Relaxed point defects in ScAuO2 (P63/mmc)

Each is one defect in a periodic cell, named by the atoms that it adds and removes. Nearby atoms may have rearranged, and its site needn't be the most stable one. Unless it was free, the lattice is the bulk crystal's, which may come from another functional.

One O vacancy (Au18O35Sc18, charge +2), relaxed in r2SCAN:
71
Lattice="9.7095 0 0 4.8547 8.4087 0 0 0 12.1676" pbc="T T T"
Sc 3.239 0 0.009
Sc 6.474 0 0.012
Sc 9.712 5.605 0.014
Sc 4.856 2.794 0.089
Sc 6.482 5.608 0.089
Sc 12.938 5.609 0.09
O 3.188 1.898 0.992
O 6.528 1.897 0.989
O 8.092 4.605 0.991
O 11.33 4.61 0.993
O 4.856 4.671 1.048
O 6.424 7.504 0.993
O 9.709 7.475 1.024
O 12.996 7.507 0.993
Au 9.752 1.852 2.848
Au 3.125 1.896 3.033
Au 6.586 1.863 3.03
Au 8.148 4.552 3.03
Au 11.292 4.562 3.033
Au 6.409 7.588 3.031
Au 12.995 7.588 3.033
Au 4.853 4.672 3.067
Au 9.714 7.486 3.057
O 3.21 1.863 5.065
O 6.497 1.86 5.064
O 9.711 1.871 5.139
O 4.854 4.672 5.071
O 8.11 4.652 5.059
O 11.311 4.651 5.064
O 6.465 7.502 5.06
O 9.71 7.476 5.077
O 12.951 7.501 5.064
Sc 3.237 0.001 6.101
Sc 6.474 0.001 6.101
Sc 9.709 0.028 6.106
Sc 4.855 2.797 6.065
Sc 8.113 2.792 6.102
Sc 11.307 2.793 6.112
Sc 6.477 5.609 6.066
Sc 9.71 5.606 6.097
Sc 12.941 5.61 6.069
O 1.643 0.921 7.126
O 4.854 0.945 7.093
O 8.069 0.923 7.124
O 3.25 3.745 7.07
O 6.466 3.745 7.066
O 9.709 3.766 7.125
O 4.858 6.532 7.068
O 8.085 6.536 7.09
O 11.334 6.536 7.094
Au 4.857 0.942 9.143
Au 3.279 3.761 9.099
Au 6.448 3.755 9.095
Au 4.859 6.51 9.099
Au 8.088 6.536 9.141
Au 11.336 6.534 9.144
Au 1.61 0.941 9.159
Au 8.106 0.94 9.156
Au 9.714 3.728 9.158
O 3.318 3.784 11.15
O 6.394 3.782 11.147
O 4.856 0.948 11.203
O 1.57 0.961 11.223
O 8.14 0.958 11.218
O 9.712 3.682 11.222
O 4.856 6.449 11.151
O 8.081 6.531 11.204
O 11.341 6.531 11.204
Sc 1.751 2.876 11.968
Sc 7.963 2.875 11.961
Sc 4.855 8.259 11.972

One Sc vacancy (Au18O36Sc17, charge -3), relaxed in r2SCAN:
71
Lattice="9.7095 0 0 4.8547 8.4087 0 0 0 12.1676" pbc="T T T"
Sc 11.287 2.737 -0.001
Sc 9.706 5.608 0.034
O 3.248 1.88 1.034
O 6.457 1.878 1.031
O 4.851 4.66 1.03
O 8.085 4.673 0.981
O 11.327 4.674 0.983
O 9.707 7.479 0.983
O 9.706 2.103 1.087
O 6.667 7.365 1.086
O 12.754 7.367 1.081
Au 8.084 4.669 3.009
Au 11.332 4.672 3.012
Au 9.71 7.479 3.012
Au 3.247 1.876 3.055
Au 6.46 1.876 3.053
Au 9.71 1.925 3.061
Au 4.855 4.656 3.052
Au 6.523 7.449 3.061
Au 12.895 7.445 3.057
O 3.249 1.876 5.105
O 6.46 1.877 5.105
O 9.71 1.865 5.107
O 4.854 4.657 5.104
O 8.081 4.666 5.072
O 11.336 4.666 5.073
O 6.469 7.478 5.107
O 9.709 7.486 5.074
O 12.948 7.477 5.103
Sc 9.708 5.606 6.035
Sc 3.235 0.001 6.082
Sc 6.475 0.001 6.079
Sc 9.709 0.002 6.082
Sc 1.617 2.802 6.08
Sc 4.855 2.804 6.126
Sc 8.092 2.802 6.08
Sc 6.472 5.608 6.079
Sc 12.946 5.608 6.079
O 1.616 0.934 7.058
O 4.855 0.925 7.087
O 8.094 0.933 7.055
O 3.227 3.744 7.086
O 6.483 3.745 7.088
O 9.709 3.753 7.056
O 4.854 6.545 7.053
O 8.103 6.534 7.056
O 11.315 6.535 7.055
Au 4.853 0.931 9.148
Au 1.671 0.965 9.105
Au 8.042 0.96 9.101
Au 3.23 3.739 9.148
Au 9.71 3.753 9.107
Au 4.854 6.484 9.099
Au 8.103 6.533 9.107
Au 11.317 6.535 9.105
Au 6.481 3.741 9.151
O 1.807 1.048 11.08
O 7.893 1.05 11.075
O 9.71 3.755 11.129
O 4.854 6.312 11.073
O 8.103 6.537 11.129
O 11.312 6.536 11.126
O 4.853 0.936 11.177
O 3.232 3.741 11.176
O 6.475 3.743 11.179
Sc 4.853 2.807 12.124
Sc 3.155 0.005 12.165
Sc 6.551 0.002 12.164
Sc 8.129 2.736 12.163
Sc 6.431 5.68 12.165
Sc 12.982 5.679 12.161

One Au vacancy (Au17O36Sc18, charge -1), loosely relaxed in r2SCAN:
71
Lattice="9.7095 0 0 4.8547 8.4087 0 0 0 12.1676" pbc="T T T"
Sc 3.232 0.003 0.004
Sc 6.476 0.002 0.007
Sc 9.709 5.602 0.006
Sc 9.709 0.056 0.054
Sc 8.137 2.776 0.052
Sc 11.28 2.777 0.052
O 3.245 1.87 1.003
O 6.462 1.868 1.003
O 9.708 1.869 0.956
O 4.853 4.669 0.994
O 8.087 4.678 1.006
O 11.331 4.678 1.004
O 6.476 7.469 1.007
O 9.707 7.475 1.001
O 12.939 7.466 1.003
Au 3.243 1.878 3.04
Au 6.465 1.868 3.039
Au 4.853 4.67 3.04
Au 8.091 4.671 3.039
Au 11.332 4.672 3.04
Au 6.471 7.48 3.041
Au 9.708 7.478 3.04
Au 12.941 7.478 3.038
O 3.247 1.87 5.078
O 6.462 1.867 5.076
O 9.711 1.869 5.128
O 4.855 4.67 5.086
O 8.089 4.679 5.073
O 11.333 4.679 5.076
O 6.479 7.468 5.074
O 9.71 7.474 5.079
O 12.94 7.466 5.075
Sc 9.709 0.052 6.028
Sc 8.137 2.778 6.024
Sc 11.286 2.779 6.032
Sc 3.235 0.003 6.074
Sc 6.477 0.002 6.076
Sc 4.857 2.807 6.106
Sc 3.241 5.605 6.101
Sc 6.471 5.604 6.099
Sc 9.711 5.602 6.075
O 1.643 0.921 7.084
O 4.856 0.928 7.082
O 8.069 0.923 7.084
O 3.229 3.735 7.083
O 6.484 3.735 7.082
O 9.709 3.766 7.084
O 4.857 6.55 7.082
O 8.097 6.543 7.081
O 11.323 6.543 7.081
Au 1.639 0.927 9.123
Au 4.857 0.926 9.124
Au 8.076 0.927 9.123
Au 3.231 3.737 9.125
Au 6.482 3.739 9.125
Au 9.713 3.763 9.123
Au 4.861 6.546 9.125
Au 8.097 6.543 9.124
Au 11.326 6.543 9.124
O 1.641 0.921 11.162
O 4.854 0.927 11.166
O 8.067 0.92 11.162
O 3.227 3.732 11.167
O 6.484 3.734 11.168
O 9.709 3.766 11.163
O 8.095 6.542 11.168
O 11.322 6.543 11.166
O 4.856 6.55 11.169
Sc 4.854 2.806 12.143
Sc 3.24 5.604 12.146
Sc 6.47 5.605 12.152

One interstitial O atom (Au18O37Sc18, charge -2), relaxed in r2SCAN:
73
Lattice="9.7095 0 0 4.8547 8.4087 0 0 0 12.1676" pbc="T T T"
Sc 6.471 0.013 0.01
Sc 3.248 5.592 0.009
Sc 9.694 5.593 0.007
Sc 0.107 0.056 0.35
Sc 3.122 0.056 0.343
Sc 1.614 2.67 0.344
O 6.469 1.906 0.893
O 4.888 4.645 0.891
O 8.051 4.645 0.888
O 3.587 2.071 1.076
O 9.351 2.083 1.076
O 11.323 4.687 1.064
O 6.479 7.049 1.076
O 9.723 7.458 1.065
O 12.924 7.458 1.074
O 1.608 0.922 1.456
Au 6.47 1.871 2.946
Au 4.861 4.663 2.944
Au 8.076 4.659 2.941
Au 3.419 1.975 3.104
Au 9.54 1.972 3.103
Au 11.324 4.68 3.086
Au 6.477 7.274 3.103
Au 9.715 7.461 3.089
Au 12.933 7.464 3.097
O 6.474 1.832 5.032
O 4.825 4.688 5.029
O 8.126 4.689 5.024
O 3.21 1.849 5.13
O 9.751 1.842 5.131
O 11.332 4.664 5.13
O 6.473 7.523 5.13
O 9.705 7.48 5.134
O 12.961 7.481 5.138
Sc 4.854 2.803 5.996
Sc 8.101 2.801 5.979
Sc 6.477 5.613 5.975
Sc 6.478 0.008 6.111
Sc 1.625 2.803 6.148
Sc 3.248 5.602 6.11
Sc 9.707 5.602 6.108
Sc 0.007 0.002 6.171
Sc 3.239 0.002 6.155
O 6.482 3.742 6.957
O 1.626 0.939 7.144
O 4.873 0.967 7.092
O 8.081 0.973 7.095
O 3.273 3.734 7.091
O 9.679 3.732 7.084
O 4.883 6.509 7.093
O 8.073 6.511 7.085
O 11.331 6.54 7.103
Au 6.476 3.734 8.973
Au 4.833 0.904 9.146
Au 3.202 3.731 9.144
Au 9.749 3.731 9.137
Au 4.844 6.573 9.149
Au 8.108 6.569 9.139
Au 1.618 0.932 9.203
Au 8.12 0.903 9.151
Au 11.33 6.54 9.153
O 6.468 3.729 10.979
O 4.808 0.847 11.174
O 8.135 0.847 11.177
O 1.615 0.932 11.212
O 3.144 3.736 11.17
O 9.795 3.738 11.165
O 11.328 6.538 11.186
O 4.804 6.615 11.175
O 8.139 6.611 11.166
Sc 4.858 2.802 11.942
Sc 8.081 2.803 11.937
Sc 6.472 5.592 11.935

One interstitial O atom (Au18O37Sc18, charge -1, atomic moments summing to 0.9 μB), loosely relaxed in r2SCAN:
73
Lattice="9.7095 0 0 4.8547 8.4087 0 0 0 12.1676" pbc="T T T"
Sc 6.472 0.013 0.002
Sc 3.251 5.594 0.001
Sc 9.696 5.596 0.002
Sc 3.144 0.05 0.341
Sc 1.616 2.692 0.335
Sc 0.088 0.049 0.352
O 6.473 1.907 0.9
O 4.891 4.649 0.898
O 8.054 4.647 0.894
O 3.586 2.072 1.062
O 9.363 2.083 1.063
O 11.327 4.692 1.064
O 6.486 7.075 1.069
O 9.73 7.458 1.068
O 12.92 7.457 1.075
O 1.609 0.935 1.546
Au 8.083 4.66 2.948
Au 6.471 1.863 2.953
Au 4.848 4.664 2.951
Au 3.461 1.988 3.066
Au 9.503 1.97 3.07
Au 11.323 4.669 3.086
Au 6.469 7.247 3.085
Au 9.715 7.461 3.09
Au 12.92 7.455 3.096
O 6.472 1.833 5.029
O 4.826 4.682 5.029
O 8.123 4.684 5.025
O 9.737 1.841 5.098
O 3.22 1.851 5.094
O 11.33 4.661 5.124
O 6.471 7.515 5.111
O 9.704 7.477 5.129
O 12.957 7.478 5.134
Sc 4.853 2.799 6.016
Sc 8.1 2.799 5.998
Sc 6.476 5.612 5.989
Sc 3.239 0.001 6.148
Sc 6.476 0.006 6.114
Sc 1.622 2.799 6.133
Sc 3.247 5.601 6.112
Sc 9.705 5.601 6.112
Sc 0.006 0 6.167
O 6.48 3.742 6.962
O 1.627 0.94 7.149
O 4.865 0.964 7.094
O 8.084 0.968 7.097
O 3.264 3.725 7.089
O 9.686 3.724 7.083
O 4.881 6.512 7.097
O 8.071 6.517 7.087
O 11.33 6.538 7.104
Au 6.476 3.737 8.974
Au 4.823 0.901 9.147
Au 3.193 3.723 9.142
Au 9.753 3.723 9.137
Au 8.105 6.581 9.142
Au 1.613 0.934 9.226
Au 8.123 0.894 9.153
Au 11.33 6.533 9.151
Au 4.843 6.586 9.153
O 6.473 3.739 10.98
O 4.802 0.85 11.177
O 8.147 0.846 11.181
O 3.141 3.73 11.171
O 9.806 3.733 11.167
O 11.33 6.537 11.182
O 4.81 6.63 11.182
O 8.138 6.625 11.171
O 1.617 0.93 11.255
Sc 4.867 2.808 11.928
Sc 8.081 2.808 11.927
Sc 6.474 5.597 11.936

One interstitial Sc atom (Au18O36Sc19, charge +3), loosely relaxed in r2SCAN:
73
Lattice="9.7095 0 0 4.8547 8.4087 0 0 0 12.1676" pbc="T T T"
Sc 3.264 0 0.025
Sc 6.45 -0.001 0.026
Sc 1.633 2.825 0.024
Sc 8.08 2.825 0.021
Sc 3.226 5.582 0.028
Sc 6.487 5.583 0.029
Sc 4.857 2.802 0.08
O 3.216 1.855 1.031
O 6.499 1.856 1.03
O 4.856 4.695 1.032
O 8.1 4.674 1.016
O 11.323 4.675 1.018
O 9.711 7.467 1.019
O 9.711 1.931 1.094
O 6.516 7.45 1.088
O 12.902 7.447 1.089
Sc 9.709 0.007 1.677
Au 3.246 1.873 3.07
Au 6.477 1.87 3.07
Au 4.859 4.671 3.071
Au 8.078 4.665 3.058
Au 11.328 4.665 3.062
Au 9.705 7.471 3.063
Au 9.711 2.174 3.158
Au 6.729 7.321 3.155
Au 12.683 7.318 3.158
O 3.243 1.873 5.099
O 6.47 1.87 5.1
O 9.712 1.883 5.14
O 4.855 4.67 5.102
O 8.092 4.673 5.093
O 11.324 4.674 5.095
O 6.489 7.468 5.14
O 9.71 7.47 5.097
O 12.926 7.464 5.143
Sc 0 0.001 6.102
Sc 3.257 0.003 6.108
Sc 6.455 0.001 6.114
Sc 1.63 2.82 6.11
Sc 4.857 2.805 6.078
Sc 8.082 2.818 6.109
Sc 6.483 5.592 6.111
Sc 9.708 5.606 6.134
Sc 12.936 5.59 6.111
O 1.636 0.945 7.076
O 4.855 0.943 7.123
O 8.081 0.942 7.078
O 3.241 3.736 7.123
O 6.473 3.737 7.125
O 9.709 3.742 7.116
O 4.854 6.53 7.076
O 8.096 6.54 7.119
O 11.321 6.537 7.12
Au 1.885 1.088 9.061
Au 7.842 1.082 9.064
Au 9.708 3.734 9.148
Au 4.857 6.237 9.058
Au 4.86 0.934 9.156
Au 3.242 3.74 9.157
Au 6.488 3.738 9.159
Au 8.092 6.534 9.151
Au 11.321 6.532 9.15
Sc 4.857 8.402 10.548
O 1.669 0.962 11.128
O 8.049 0.96 11.13
O 4.858 6.475 11.122
O 4.857 0.941 11.2
O 3.246 3.733 11.201
O 6.468 3.734 11.201
O 9.712 3.712 11.188
O 8.069 6.552 11.19
O 11.353 6.552 11.189
Sc 9.712 5.606 12.139

One interstitial Sc atom (Au18O36Sc19, charge +2, atomic moments summing to 0.8 μB), relaxed in r2SCAN:
73
Lattice="9.7095 0 0 4.8547 8.4087 0 0 0 12.1676" pbc="T T T"
Sc 3.269 0.001 0.025
Sc 6.444 0 0.025
Sc 1.636 2.829 0.025
Sc 8.078 2.828 0.023
Sc 3.224 5.579 0.025
Sc 6.489 5.58 0.027
Sc 4.857 2.803 0.077
O 3.22 1.859 1.038
O 6.494 1.858 1.036
O 4.856 4.693 1.036
O 8.102 4.676 1.017
O 11.319 4.678 1.019
O 9.711 7.463 1.019
O 9.711 1.988 1.1
O 6.573 7.419 1.099
O 12.851 7.419 1.094
Sc 0.003 0.006 1.488
Au 3.249 1.873 3.076
Au 6.471 1.871 3.074
Au 4.86 4.666 3.074
Au 8.083 4.66 3.058
Au 11.327 4.665 3.062
Au 9.707 7.467 3.063
Au 9.714 2.14 3.158
Au 6.711 7.341 3.157
Au 12.704 7.333 3.153
O 3.247 1.875 5.105
O 6.466 1.873 5.105
O 4.856 4.664 5.105
O 8.092 4.672 5.093
O 11.325 4.671 5.095
O 9.709 7.471 5.096
O 12.926 7.463 5.149
O 9.713 1.885 5.152
O 6.49 7.467 5.151
Sc 0.001 0.001 6.102
Sc 3.253 0.001 6.11
Sc 1.628 2.817 6.113
Sc 4.858 2.805 6.092
Sc 8.085 2.816 6.109
Sc 3.228 5.593 6.107
Sc 6.482 5.594 6.11
Sc 9.708 5.605 6.123
Sc 11.312 8.408 6.11
O 1.637 0.945 7.068
O 4.857 0.94 7.122
O 8.078 0.941 7.066
O 3.242 3.738 7.123
O 6.474 3.738 7.125
O 9.71 3.747 7.115
O 4.853 6.528 7.065
O 8.101 6.536 7.115
O 11.318 6.534 7.115
Au 1.862 1.072 9.065
Au 7.856 1.065 9.061
Au 9.708 3.739 9.146
Au 4.854 6.269 9.059
Au 8.095 6.534 9.147
Au 11.317 6.531 9.145
Au 4.86 0.939 9.156
Au 3.242 3.738 9.157
Au 6.485 3.743 9.161
Sc 4.855 8.403 10.735
O 1.718 0.99 11.124
O 7.993 0.99 11.118
O 4.857 6.42 11.117
O 4.857 0.947 11.2
O 3.25 3.731 11.2
O 6.465 3.732 11.202
O 9.712 3.716 11.184
O 8.073 6.551 11.185
O 11.347 6.55 11.183
Sc 9.711 5.606 12.144

One interstitial Au atom (Au19O36Sc18, charge +1), loosely relaxed in r2SCAN:
73
Lattice="9.7095 0 0 4.8547 8.4087 0 0 0 12.1676" pbc="T T T"
Sc 0.003 0.002 0.127
Sc 4.86 2.808 0.087
Sc 9.706 5.603 0.052
O 6.508 1.849 0.983
O 3.212 1.854 0.981
O 9.724 1.994 0.983
O 4.854 4.715 0.983
O 8.054 4.651 0.984
O 11.354 4.654 0.987
O 6.594 7.427 0.985
O 12.821 7.407 0.98
O 9.707 7.504 0.988
Au 3.238 1.871 3.022
Au 6.515 1.851 3.022
Au 9.779 2.428 3.027
Au 7.995 4.621 3.024
Au 11.358 4.638 3.024
Au 4.859 4.723 3.023
Au 12.364 7.16 3.027
Au 7.013 7.259 3.027
Au 9.694 7.501 3.025
Au 14.497 8.357 3.03
O 6.51 1.848 5.063
O 3.21 1.854 5.064
O 9.724 1.992 5.071
O 4.855 4.717 5.063
O 8.055 4.65 5.066
O 11.354 4.654 5.063
O 6.593 7.427 5.069
O 12.823 7.408 5.074
O 9.708 7.503 5.063
Sc 0.003 0.004 5.934
Sc 4.86 2.809 5.957
Sc 9.707 5.604 6.001
Sc 8.09 2.807 6.142
Sc 3.236 5.603 6.15
Sc 6.476 5.604 6.142
Sc 3.245 0.008 6.152
Sc 6.469 0.004 6.153
Sc 1.628 2.808 6.152
O 1.567 0.906 7.056
O 8.148 0.907 7.054
O 4.859 0.982 7.07
O 3.278 3.721 7.07
O 6.441 3.72 7.069
O 9.712 3.78 7.078
O 8.129 6.523 7.078
O 11.285 6.517 7.08
O 4.858 6.606 7.052
Au 1.569 0.906 9.11
Au 8.143 0.907 9.11
Au 4.863 0.97 9.106
Au 3.272 3.727 9.106
Au 6.444 3.723 9.106
Au 9.713 3.766 9.108
Au 8.121 6.527 9.108
Au 11.289 6.517 9.109
Au 4.857 6.597 9.109
O 4.861 0.978 11.144
O 3.276 3.722 11.143
O 6.443 3.722 11.145
O 9.712 3.779 11.14
O 8.13 6.521 11.14
O 11.285 6.516 11.139
O 1.565 0.904 11.163
O 8.149 0.905 11.167
O 4.858 6.606 11.168
Sc 3.245 0.007 12.064
Sc 6.469 0.002 12.066
Sc 1.628 2.807 12.066
Sc 8.09 2.807 12.076
Sc 3.235 5.603 12.067
Sc 6.476 5.605 12.076

O in place of one Sc atom (Au18O37Sc17, charge -3), loosely relaxed in r2SCAN:
72
Lattice="9.7095 0 0 4.8547 8.4087 0 0 0 12.1676" pbc="T T T"
Sc 8.095 2.729 0
Sc 9.678 5.589 0.038
Sc 12.968 5.664 0.021
Sc 11.386 8.397 0.013
Sc 11.255 2.73 0.074
Sc 7.976 8.379 0.1
O 3.263 1.882 1.037
O 6.426 1.869 1.042
O 4.832 4.63 1.041
O 8.066 4.659 0.98
O 11.303 4.661 1.005
O 9.681 7.458 1.006
O 12.748 7.364 1.095
O 9.614 2.243 1.185
O 6.727 7.2 1.181
Au 8.063 4.657 3.02
Au 11.308 4.681 3.028
Au 9.704 7.452 3.031
Au 3.25 1.876 3.052
Au 6.436 1.871 3.066
Au 9.655 1.972 3.12
Au 4.837 4.636 3.064
Au 6.525 7.376 3.118
Au 12.871 7.434 3.067
O 9.65 1.847 5.135
O 3.252 1.874 5.091
O 6.434 1.865 5.123
O 4.827 4.639 5.122
O 8.06 4.649 5.098
O 11.304 4.68 5.083
O 6.428 7.44 5.135
O 9.701 7.45 5.085
O 12.906 7.449 5.109
Sc 11.299 2.8 6.004
Sc 8.076 8.386 6.02
Sc 8.062 2.786 6.113
Sc 6.444 5.587 6.099
Sc 9.681 5.589 6.088
Sc 12.92 5.591 6.102
Sc 11.302 8.395 6.092
Sc 14.511 8.38 6.066
Sc 4.83 2.789 6.157
O 1.582 0.917 6.938
O 4.82 0.897 7.09
O 8.065 0.905 7.074
O 3.183 3.722 7.088
O 6.455 3.731 7.108
O 9.703 3.725 7.068
O 4.821 6.534 7.07
O 8.074 6.536 7.068
O 11.294 6.523 7.082
Au 1.782 1.018 8.911
Au 8.031 0.939 9.117
Au 9.704 3.726 9.12
Au 4.83 6.488 9.114
Au 8.078 6.541 9.122
Au 11.295 6.522 9.132
Au 4.876 0.908 9.157
Au 6.46 3.729 9.16
Au 3.217 3.766 9.156
O 2.213 1.244 10.81
O 7.868 1.033 11.088
O 9.71 3.721 11.138
O 4.827 6.29 11.083
O 8.078 6.55 11.142
O 4.86 0.898 11.188
O 6.456 3.722 11.178
O 3.206 3.761 11.186
O 11.291 6.52 11.151
O 1.183 0.717 11.746
Sc 4.827 2.785 12.097
Sc 6.411 5.639 12.159

O in place of one Sc atom (Au18O37Sc17, charge -5), loosely relaxed in r2SCAN:
72
Lattice="9.7095 0 0 4.8547 8.4087 0 0 0 12.1676" pbc="T T T"
Sc 3.335 5.61 0.016
Sc 9.743 5.587 0.077
Sc 6.456 5.676 0.111
Sc 8.028 8.396 0.115
O 3.358 1.892 1.013
O 6.446 1.891 1.02
O 4.901 4.568 1.016
O 11.386 4.637 0.979
O 8.142 4.654 1.023
O 9.74 7.436 1.036
O 9.884 2.305 1.2
O 12.633 7.113 1.224
O 6.628 7.389 1.181
Au 3.296 1.869 3.025
Au 6.49 1.854 3.025
Au 4.9 4.62 3.026
Au 11.383 4.637 3.012
Au 8.123 4.654 3.034
Au 9.745 7.453 3.048
Au 9.788 1.972 3.118
Au 6.529 7.439 3.139
Au 12.862 7.359 3.136
O 3.226 1.838 5.09
O 6.54 1.811 5.096
O 8.088 4.643 5.107
O 11.39 4.627 5.093
O 4.905 4.701 5.095
O 9.764 7.499 5.118
O 9.764 1.854 5.155
O 6.533 7.42 5.176
O 12.959 7.466 5.171
Sc 4.891 2.785 5.942
Sc 9.743 5.589 5.96
Sc 4.904 8.38 6.036
Sc 8.135 2.773 6.099
Sc 3.278 5.592 6.107
Sc 8.13 8.391 6.131
Sc 1.655 2.78 6.168
Sc 6.512 5.581 6.213
Sc 11.373 8.395 6.205
O 6.478 3.682 7.047
O 1.639 0.9 7.092
O 8.204 0.891 7.065
O 4.859 0.972 7.051
O 3.316 3.711 7.053
O 9.735 3.762 7.057
O 4.875 6.545 7.097
O 8.181 6.507 7.095
O 11.33 6.484 7.07
Au 7.668 1.145 9.013
Au 4.677 0.817 9.111
Au 3.317 3.71 9.113
Au 9.76 3.736 9.112
Au 6.515 3.931 9.107
Au 11.363 6.497 9.122
Au 1.633 0.934 9.154
Au 4.87 6.536 9.16
Au 8.151 6.513 9.174
O 6.8 1.692 10.702
O 4.67 0.726 11.132
O 1.824 1.004 11.12
O 3.336 3.693 11.125
O 9.782 3.723 11.117
O 6.547 4.02 11.124
O 4.896 6.336 11.125
O 11.377 6.487 11.122
O 8.128 6.525 11.196
Sc 5.083 2.682 11.818
O 8.586 0.634 11.864
Sc 6.761 0.021 12.067
Sc 8.229 2.52 12.071
Sc 1.684 2.728 12.166

O in place of one Sc atom (Au18O37Sc17, charge -4, atomic moments summing to 0.9 μB), relaxed in r2SCAN:
72
Lattice="9.7095 0 0 4.8547 8.4087 0 0 0 12.1676" pbc="T T T"
Sc 6.46 5.661 0.039
Sc 8.04 8.4 0.048
Sc 9.743 5.587 0.072
O 3.297 1.886 1.043
O 6.434 1.894 1.038
O 4.876 4.616 1.038
O 8.122 4.648 1.001
O 11.372 4.65 0.981
O 9.75 7.462 1.008
O 6.67 7.361 1.122
O 9.846 2.308 1.194
O 12.648 7.144 1.199
Au 6.476 1.863 3.047
Au 11.37 4.645 3.019
Au 8.101 4.661 3.019
Au 9.733 7.465 3.028
Au 3.269 1.87 3.063
Au 9.783 1.994 3.113
Au 4.884 4.641 3.059
Au 6.554 7.428 3.087
Au 12.857 7.359 3.121
O 6.495 1.838 5.101
O 3.242 1.853 5.122
O 9.785 1.882 5.133
O 11.384 4.626 5.097
O 4.898 4.674 5.121
O 8.082 4.661 5.085
O 6.552 7.413 5.127
O 12.947 7.433 5.141
O 9.747 7.493 5.094
Sc 4.909 8.377 5.947
Sc 4.885 2.788 6.044
Sc 9.739 5.59 5.975
Sc 8.128 2.789 6.052
Sc 3.269 5.589 6.118
Sc 8.124 8.393 6.124
Sc 1.648 2.784 6.189
Sc 6.507 5.585 6.194
Sc 11.359 8.389 6.15
O 8.204 0.892 6.943
O 1.62 0.882 7.069
O 4.87 0.938 7.088
O 3.295 3.722 7.093
O 6.503 3.695 7.087
O 9.715 3.763 7.058
O 8.17 6.512 7.087
O 11.322 6.498 7.067
O 4.88 6.568 7.064
Au 7.867 1.053 8.907
Au 1.657 0.933 9.122
Au 3.281 3.722 9.145
Au 9.728 3.743 9.109
Au 4.884 6.505 9.114
Au 8.148 6.519 9.146
Au 11.345 6.52 9.116
Au 4.78 0.903 9.158
Au 6.484 3.805 9.161
O 7.239 1.419 10.703
O 1.843 1.017 11.091
O 9.742 3.732 11.121
O 4.898 6.29 11.08
O 11.352 6.522 11.126
O 4.784 0.868 11.186
O 3.277 3.717 11.16
O 6.506 3.833 11.188
O 8.134 6.524 11.165
O 8.609 0.641 11.976
Sc 1.633 2.734 12.147
Sc 4.929 2.765 12.052
Sc 6.678 0.007 12.159
Sc 8.188 2.624 12.156
Sc 3.306 5.634 12.152

O in place of one Au atom (Au17O37Sc18, charge -1), loosely relaxed in r2SCAN:
72
Lattice="9.7095 0 0 4.8547 8.4087 0 0 0 12.1676" pbc="T T T"
Sc 3.243 0.018 0.034
Sc 9.726 5.602 0.03
Sc 9.7 0.053 0.218
Sc 8.133 2.767 0.223
O 3.246 1.915 0.948
O 11.371 4.657 0.948
O 6.359 1.855 1.027
O 4.875 4.681 0.975
O 8.096 4.704 1.046
O 12.877 7.382 1.028
O 6.503 7.465 1.046
O 9.722 7.482 1.011
O 10.015 2.054 1.066
O 8.884 1.381 1.69
Au 3.221 1.894 2.996
Au 11.336 4.644 2.995
Au 4.868 4.675 3.027
Au 6.38 1.847 3.073
Au 8.081 4.684 3.077
Au 12.883 7.403 3.074
Au 6.475 7.467 3.078
Au 9.711 7.48 3.052
O 3.236 1.86 5.044
O 11.321 4.673 5.043
O 6.471 1.85 5.107
O 9.689 1.856 5.147
O 4.874 4.681 5.079
O 8.067 4.671 5.107
O 6.462 7.454 5.108
O 9.717 7.479 5.09
O 12.93 7.481 5.106
Sc 11.277 2.773 6.009
Sc 3.231 0.003 6.06
Sc 6.472 -0.001 6.137
Sc 9.702 0.05 6.06
Sc 4.851 2.804 6.064
Sc 8.131 2.771 6.061
Sc 3.236 5.601 6.062
Sc 9.709 5.599 6.058
Sc 6.464 5.601 6.165
O 3.224 3.73 7.038
O 1.65 0.927 7.089
O 4.835 0.941 7.083
O 8.068 0.92 7.144
O 6.462 3.72 7.111
O 9.719 3.767 7.088
O 4.832 6.538 7.112
O 8.108 6.549 7.093
O 11.323 6.519 7.083
Au 1.628 0.912 9.131
Au 4.853 0.924 9.121
Au 3.263 3.751 9.064
Au 9.694 3.76 9.129
Au 11.321 6.536 9.121
Au 8.109 6.551 9.136
Au 8.113 0.944 9.194
Au 6.51 3.723 9.158
Au 4.858 6.579 9.159
O 3.292 3.769 11.094
O 1.618 0.891 11.172
O 4.86 0.92 11.156
O 6.554 3.716 11.208
O 9.674 3.76 11.169
O 11.32 6.55 11.156
O 4.875 6.619 11.209
O 8.117 6.557 11.179
O 8.146 0.967 11.25
Sc 1.679 2.838 11.967
Sc 4.885 2.813 12.135
Sc 3.26 5.625 12.142
Sc 6.491 5.616 12.122
Sc 6.485 0.006 12.163
